Relaxed structures: YCuSTe

Shear strain was applied to YCuSTe between [010] and [100]. The strain is the decrease of the right angle between them, in hundredths of a radian. Indices refer to the conventional cell of the ordered crystal (P21/c). Only the atoms relaxed in the strained cells.

YCuSTe (P21/c), relaxed in PBEsol:
{"group": "P2_1/c", "cell": {"a": 6.211, "b": 7.363, "c": 7.27, "beta": 93.19}, "sites": [["Cu", "4e", 0.4257, 0.1563, 0.963], ["S", "4e", 0.0783, 0.2291, 0.9998], ["Te", "4e", 0.3716, 0.6071, 0.2186], ["Y", "4e", 0.1413, 0.5227, 0.7742]]}

YCuSTe (P21/c), relaxed in r2SCAN:
{"group": "P2_1/c", "cell": {"a": 6.311, "b": 7.422, "c": 7.433, "beta": 92.8}, "sites": [["Cu", "4e", 0.4227, 0.1542, 0.9634], ["S", "4e", 0.0775, 0.2319, 0.9994], ["Te", "4e", 0.379, 0.6115, 0.2238], ["Y", "4e", 0.1379, 0.5228, 0.7703]]}

YCuSTe (P21/c), +0.75% shear strain between [010] and [100], relaxed in HSE06:
{"group": "P-1", "cell": {"a": 6.326, "b": 7.402, "c": 7.409, "alpha": 89.98, "beta": 89.57, "gamma": 86.65}, "sites": [["Cu", "2i", 0.4222, 0.5355, 0.3401], ["Cu", "2i", 0.4231, 0.036, 0.1599], ["S", "2i", 0.074, 0.5, 0.2689], ["S", "2i", 0.0742, 0.0001, 0.2313], ["Te", "2i", 0.3749, 0.2778, 0.8922], ["Te", "2i", 0.3766, 0.7781, 0.6077], ["Y", "2i", 0.1401, 0.727, 0.976], ["Y", "2i", 0.1402, 0.227, 0.524]]}

YCuSTe (P21/c), +0.75% shear strain between [010] and [100], relaxed in PBEsol:
{"group": "P-1", "cell": {"a": 6.211, "b": 7.27, "c": 7.362, "alpha": 89.98, "beta": 89.57, "gamma": 86.81}, "sites": [["Cu", "2i", 0.4253, 0.5366, 0.3437], ["Cu", "2i", 0.4262, 0.0374, 0.1564], ["S", "2i", 0.0782, 0.5, 0.2709], ["S", "2i", 0.0784, 0.0003, 0.2292], ["Te", "2i", 0.3708, 0.2812, 0.8928], ["Te", "2i", 0.3723, 0.7816, 0.6069], ["Y", "2i", 0.1411, 0.2258, 0.5227], ["Y", "2i", 0.1416, 0.7257, 0.9773]]}

YCuSTe (P21/c), +0.75% shear strain between [010] and [100], relaxed in r2SCAN:
{"group": "P-1", "cell": {"a": 6.311, "b": 7.422, "c": 7.433, "alpha": 89.98, "beta": 87.2, "gamma": 89.57}, "sites": [["Cu", "2i", 0.4224, 0.3459, 0.5363], ["Cu", "2i", 0.4232, 0.1542, 0.0368], ["S", "2i", 0.0775, 0.2682, 0.5006], ["S", "2i", 0.0775, 0.232, 0.0007], ["Te", "2i", 0.3782, 0.8885, 0.2761], ["Te", "2i", 0.3798, 0.6114, 0.7763], ["Y", "2i", 0.1378, 0.5228, 0.2298], ["Y", "2i", 0.1379, 0.9772, 0.7297]]}

YCuSTe (P21/c), +1.5% shear strain between [010] and [100], relaxed in HSE06:
{"group": "P-1", "cell": {"a": 6.326, "b": 7.402, "c": 7.409, "alpha": 89.95, "beta": 89.14, "gamma": 86.65}, "sites": [["Cu", "2i", 0.4217, 0.5352, 0.34], ["Cu", "2i", 0.4236, 0.0363, 0.1599], ["S", "2i", 0.0739, 0.5, 0.269], ["S", "2i", 0.0743, 0.0002, 0.2314], ["Te", "2i", 0.3741, 0.2777, 0.8922], ["Te", "2i", 0.3775, 0.7782, 0.6076], ["Y", "2i", 0.14, 0.727, 0.976], ["Y", "2i", 0.1401, 0.227, 0.524]]}

YCuSTe (P21/c), +1.5% shear strain between [010] and [100], relaxed in PBEsol:
{"group": "P-1", "cell": {"a": 6.211, "b": 7.27, "c": 7.363, "alpha": 89.95, "beta": 89.14, "gamma": 86.81}, "sites": [["Cu", "2i", 0.4248, 0.5362, 0.3438], ["Cu", "2i", 0.4267, 0.0379, 0.1565], ["S", "2i", 0.0782, 0.4999, 0.2709], ["S", "2i", 0.0785, 0.0005, 0.2292], ["Te", "2i", 0.3701, 0.281, 0.8926], ["Te", "2i", 0.3731, 0.7818, 0.6067], ["Y", "2i", 0.1408, 0.2258, 0.5227], ["Y", "2i", 0.1418, 0.7257, 0.9773]]}

YCuSTe (P21/c), +1.5% shear strain between [010] and [100], relaxed in r2SCAN:
{"group": "P-1", "cell": {"a": 6.311, "b": 7.422, "c": 7.433, "alpha": 89.96, "beta": 87.2, "gamma": 89.14}, "sites": [["Cu", "2i", 0.422, 0.3459, 0.536], ["Cu", "2i", 0.4236, 0.1543, 0.0371], ["S", "2i", 0.0775, 0.2683, 0.5005], ["S", "2i", 0.0776, 0.2322, 0.0007], ["Te", "2i", 0.3773, 0.8884, 0.2759], ["Te", "2i", 0.3806, 0.6114, 0.7764], ["Y", "2i", 0.1377, 0.5228, 0.2298], ["Y", "2i", 0.1379, 0.9772, 0.7297]]}

YCuSTe (P21/c), +2.25% shear strain between [010] and [100], relaxed in HSE06:
{"group": "P-1", "cell": {"a": 6.326, "b": 7.402, "c": 7.409, "alpha": 89.93, "beta": 88.71, "gamma": 86.65}, "sites": [["Cu", "2i", 0.4213, 0.535, 0.34], ["Cu", "2i", 0.4241, 0.0366, 0.16], ["S", "2i", 0.0738, 0.4999, 0.2691], ["S", "2i", 0.0745, 0.0002, 0.2315], ["Te", "2i", 0.3732, 0.2775, 0.8921], ["Te", "2i", 0.3783, 0.7783, 0.6076], ["Y", "2i", 0.1399, 0.727, 0.9761], ["Y", "2i", 0.1401, 0.227, 0.524]]}

YCuSTe (P21/c), +2.25% shear strain between [010] and [100], relaxed in PBEsol:
{"group": "P-1", "cell": {"a": 6.212, "b": 7.27, "c": 7.363, "alpha": 89.93, "beta": 88.71, "gamma": 86.81}, "sites": [["Cu", "2i", 0.4244, 0.5358, 0.3438], ["Cu", "2i", 0.4272, 0.0383, 0.1566], ["S", "2i", 0.0782, 0.4997, 0.271], ["S", "2i", 0.0786, 0.0007, 0.2292], ["Te", "2i", 0.3693, 0.2808, 0.8924], ["Te", "2i", 0.3738, 0.782, 0.6066], ["Y", "2i", 0.1405, 0.2259, 0.5227], ["Y", "2i", 0.142, 0.7256, 0.9774]]}

YCuSTe (P21/c), +2.25% shear strain between [010] and [100], relaxed in r2SCAN:
{"group": "P-1", "cell": {"a": 6.311, "b": 7.423, "c": 7.433, "alpha": 89.93, "beta": 87.2, "gamma": 88.71}, "sites": [["Cu", "2i", 0.4217, 0.3458, 0.5358], ["Cu", "2i", 0.4241, 0.1544, 0.0374], ["S", "2i", 0.0776, 0.2683, 0.5005], ["S", "2i", 0.0776, 0.2323, 0.0008], ["Te", "2i", 0.3764, 0.8883, 0.2757], ["Te", "2i", 0.3814, 0.6113, 0.7765], ["Y", "2i", 0.1375, 0.5228, 0.2299], ["Y", "2i", 0.1379, 0.9773, 0.7297]]}
